Relaxed surfaces of Zn17Ti15N32 (P1)

Miller indices refer to the conventional cell with roughly a = 11.4 Å, b = 6.6 Å, c = 10.5 Å, alpha = 90.0°, beta = 90.0°, gamma = 90.0°. A slab's termination, or an adsorbate's site, needn't be the most stable one. Unless it was free, the lattice is the bulk crystal's, which may come from another functional.

A (100) slab (32 N, 15 Ti and 17 Zn atoms, net moment 1.8 μB), relaxed in RPBE with the first 32 atoms held:
64
Lattice="6.6234 0 0 0.0115 10.5574 0 0 0 24.3924" pbc="T T F"
Zn 2.485 2.645 10.244
N 2.403 4.738 10.218
Zn 2.491 7.93 10.246
N 2.408 10.014 10.225
Ti 5.784 2.643 10.275
N 5.87 4.587 10.347
Ti 5.785 7.923 10.271
N 5.866 9.863 10.352
N 0.742 1.951 11.148
N 0.747 7.227 11.14
Ti 0.82 0.003 11.218
Zn 4.117 0.011 11.238
Ti 0.83 5.284 11.22
Zn 4.127 5.284 11.247
N 4.21 2.1 11.276
N 4.215 7.371 11.272
Zn 0.819 2.641 13.128
N 0.9 4.738 13.092
Zn 0.812 7.929 13.117
Ti 4.139 7.926 13.142
N 0.895 10.015 13.083
Ti 4.146 2.645 13.154
N 4.057 4.592 13.222
N 4.052 9.867 13.199
N 2.565 1.961 14.032
N 2.555 7.222 14.012
Ti 2.465 0.005 14.088
Zn 5.785 0.002 14.13
N 5.719 2.101 14.15
Ti 2.472 5.283 14.093
Zn 5.796 5.298 14.117
N 5.712 7.381 14.139
Ti 4.181 2.675 7.43
N 0.943 4.743 7.437
Ti 4.186 7.962 7.427
N 0.948 10.021 7.441
N 4.112 4.484 7.47
N 4.117 9.771 7.469
Zn 0.882 2.836 7.738
Zn 0.888 8.113 7.737
N 2.611 1.958 8.206
N 2.619 7.237 8.201
Ti 2.483 5.239 8.297
Zn 5.839 5.272 8.276
Ti 2.487 10.517 8.302
Zn 5.845 10.549 8.281
N 5.735 2.08 8.359
N 5.739 7.361 8.353
N 2.428 9.987 15.936
N 2.413 4.736 15.994
Zn 2.479 2.666 16.135
Ti 5.793 2.676 16.058
N 5.855 4.65 16.105
Ti 5.807 7.92 16.064
Zn 2.437 7.976 16.13
N 5.858 9.833 16.12
Zn 4.136 0.09 16.625
Zn 4.144 5.474 16.637
Zn 0.802 0.291 16.669
N 4.198 2.049 16.889
Ti 0.831 5.252 16.935
N 0.766 7.056 16.88
N 4.191 7.379 16.876
N 0.725 2.241 16.973

A (100) slab (32 N, 15 Ti and 17 Zn atoms, net moment 1.8 μB), relaxed in RPBE with the first 32 atoms held:
64
Lattice="6.6234 0 0 0.0115 10.5574 0 0 0 24.3924" pbc="T T F"
Ti 4.181 2.675 6.18
N 4.112 4.484 6.22
N 0.943 4.743 6.187
Ti 4.186 7.962 6.177
N 4.117 9.771 6.219
N 0.948 10.021 6.191
Zn 0.882 2.836 6.488
Zn 0.888 8.113 6.487
N 2.611 1.958 6.956
Ti 2.483 5.239 7.047
Zn 5.839 5.272 7.026
N 2.619 7.237 6.951
Zn 5.845 10.549 7.031
N 5.735 2.08 7.109
N 5.739 7.361 7.103
Ti 2.487 10.517 7.052
Zn 2.485 2.645 8.994
Ti 5.784 2.643 9.025
N 2.403 4.738 8.968
Zn 2.491 7.93 8.996
Ti 5.785 7.923 9.021
N 2.408 10.014 8.975
N 5.87 4.587 9.097
N 5.866 9.863 9.102
N 0.742 1.951 9.898
N 0.747 7.227 9.89
Ti 0.82 0.003 9.968
Zn 4.117 0.011 9.988
N 4.21 2.1 10.026
Ti 0.83 5.284 9.97
Zn 4.127 5.284 9.997
N 4.215 7.371 10.022
N 0.895 4.727 11.834
N 0.895 10.019 11.834
Zn 0.824 2.638 11.898
Ti 4.155 2.626 11.927
Zn 0.819 7.941 11.889
Ti 4.146 7.931 11.913
N 4.06 4.582 11.974
N 4.054 9.875 11.968
N 2.555 7.215 12.742
N 2.567 1.955 12.812
Ti 2.467 5.301 12.799
Zn 5.805 5.349 12.794
Ti 2.469 10.556 12.846
N 5.737 2.09 12.9
N 5.723 7.413 12.902
Zn 5.804 10.534 12.88
N 2.414 4.756 14.707
N 2.42 9.993 14.701
Ti 5.797 2.698 14.796
N 5.863 4.668 14.806
Ti 5.81 7.932 14.841
Zn 2.483 2.689 14.881
Zn 2.431 7.99 14.941
N 5.861 9.85 14.888
Zn 4.151 5.488 15.341
Zn 4.133 0.107 15.375
Zn 0.8 0.324 15.428
N 4.201 2.069 15.633
N 0.765 7.059 15.649
N 4.196 7.387 15.636
N 0.726 2.278 15.726
Ti 0.833 5.248 15.657

A (100) slab with H added as an adsorbate (1 H, 32 N, 15 Ti and 17 Zn atoms, net moment 0.6 μB), relaxed in RPBE with the first 32 atoms held:
65
Lattice="6.6234 0 0 0.0115 10.5574 0 0 0 24.3924" pbc="T T F"
Ti 4.181 2.675 6.18
N 4.112 4.484 6.22
N 0.943 4.743 6.187
Ti 4.186 7.962 6.177
N 4.117 9.771 6.219
N 0.948 10.021 6.191
Zn 0.882 2.836 6.488
Zn 0.888 8.113 6.487
N 2.611 1.958 6.956
Ti 2.483 5.239 7.047
Zn 5.839 5.272 7.026
N 2.619 7.237 6.951
Zn 5.845 10.549 7.031
N 5.735 2.08 7.109
N 5.739 7.361 7.103
Ti 2.487 10.517 7.052
Zn 2.485 2.645 8.994
Ti 5.784 2.643 9.025
N 2.403 4.738 8.968
Zn 2.491 7.93 8.996
Ti 5.785 7.923 9.021
N 2.408 10.014 8.975
N 5.87 4.587 9.097
N 5.866 9.863 9.102
N 0.742 1.951 9.898
N 0.747 7.227 9.89
Ti 0.82 0.003 9.968
Zn 4.117 0.011 9.988
N 4.21 2.1 10.026
Ti 0.83 5.284 9.97
Zn 4.127 5.284 9.997
N 4.215 7.371 10.022
N 0.896 4.723 11.833
N 0.891 10.023 11.836
Zn 0.816 2.63 11.91
Ti 4.155 2.631 11.925
Zn 0.822 7.944 11.89
Ti 4.151 7.931 11.915
N 4.066 4.586 11.97
N 4.056 9.875 11.968
N 2.559 7.22 12.739
N 2.575 1.954 12.801
Ti 2.471 5.305 12.79
Zn 5.81 5.348 12.791
Ti 2.469 10.556 12.842
N 5.721 2.095 12.936
N 5.729 7.412 12.907
Zn 5.803 10.537 12.89
N 2.433 4.757 14.69
N 2.42 10.005 14.704
Zn 2.478 2.68 14.818
Ti 5.799 2.703 14.828
N 5.868 4.657 14.808
Ti 5.822 7.936 14.845
N 5.862 9.862 14.896
Zn 2.434 8.003 14.963
Zn 4.16 5.519 15.31
Zn 4.134 0.107 15.39
Zn 0.801 0.348 15.443
Ti 0.852 5.232 15.641
N 4.205 7.407 15.64
N 0.723 2.294 15.727
N 0.772 7.048 15.653
N 4.165 2.072 15.796
H 4.081 2.218 16.807

A (100) slab with Cl added as an adsorbate (1 Cl, 32 N, 15 Ti and 17 Zn atoms, net moment 2.9 μB), relaxed in RPBE with the first 32 atoms held:
65
Lattice="6.6234 0 0 0.0115 10.5574 0 0 0 24.3924" pbc="T T F"
N 0.725 2.241 6.17
Ti 0.831 5.252 6.208
N 4.198 2.049 6.253
N 0.766 7.056 6.262
N 4.191 7.379 6.266
Zn 4.136 0.09 6.518
Zn 0.802 0.291 6.473
Zn 4.144 5.474 6.505
Zn 2.479 2.666 7.007
N 5.855 4.65 7.038
Zn 2.437 7.976 7.012
N 5.858 9.833 7.023
Ti 5.793 2.676 7.085
N 2.413 4.736 7.149
Ti 5.807 7.92 7.078
N 2.428 9.987 7.206
Zn 5.785 0.002 9.012
N 5.719 2.101 8.993
Ti 2.472 5.283 9.05
Zn 5.796 5.298 9.026
N 5.712 7.381 9.004
Ti 2.465 0.005 9.055
N 2.565 1.961 9.11
N 2.555 7.222 9.13
N 4.057 4.592 9.921
N 4.052 9.867 9.943
Zn 0.819 2.641 10.014
Ti 4.146 2.645 9.989
Zn 0.812 7.929 10.025
Ti 4.139 7.926 10.001
N 0.9 4.738 10.051
N 0.895 10.015 10.059
Zn 4.123 0.002 11.894
N 4.206 2.09 11.867
Ti 0.829 5.283 11.939
Zn 4.13 5.287 11.907
N 4.218 7.369 11.881
Ti 0.833 10.549 11.929
N 0.738 1.95 12.009
N 0.74 7.233 12.036
Ti 5.769 2.649 12.85
Zn 2.496 2.683 12.844
N 5.865 4.569 12.789
N 5.867 9.858 12.797
N 2.41 4.752 12.912
Zn 2.514 7.914 12.909
Ti 5.769 7.918 12.886
N 2.421 10.008 12.896
N 5.718 2.063 14.763
Ti 2.493 5.262 14.838
N 5.697 7.366 14.788
Ti 2.5 10.531 14.783
Zn 5.782 10.538 14.842
N 2.591 1.945 14.884
Zn 5.788 5.301 14.913
N 2.623 7.231 14.943
Zn 0.863 2.807 15.364
Zn 0.861 7.99 15.456
N 4.09 4.422 15.605
N 0.915 4.715 15.629
N 4.06 9.85 15.624
N 0.888 9.95 15.588
Ti 4.161 2.63 15.71
Ti 4.173 7.995 15.827
Cl 4.362 7.449 18.037
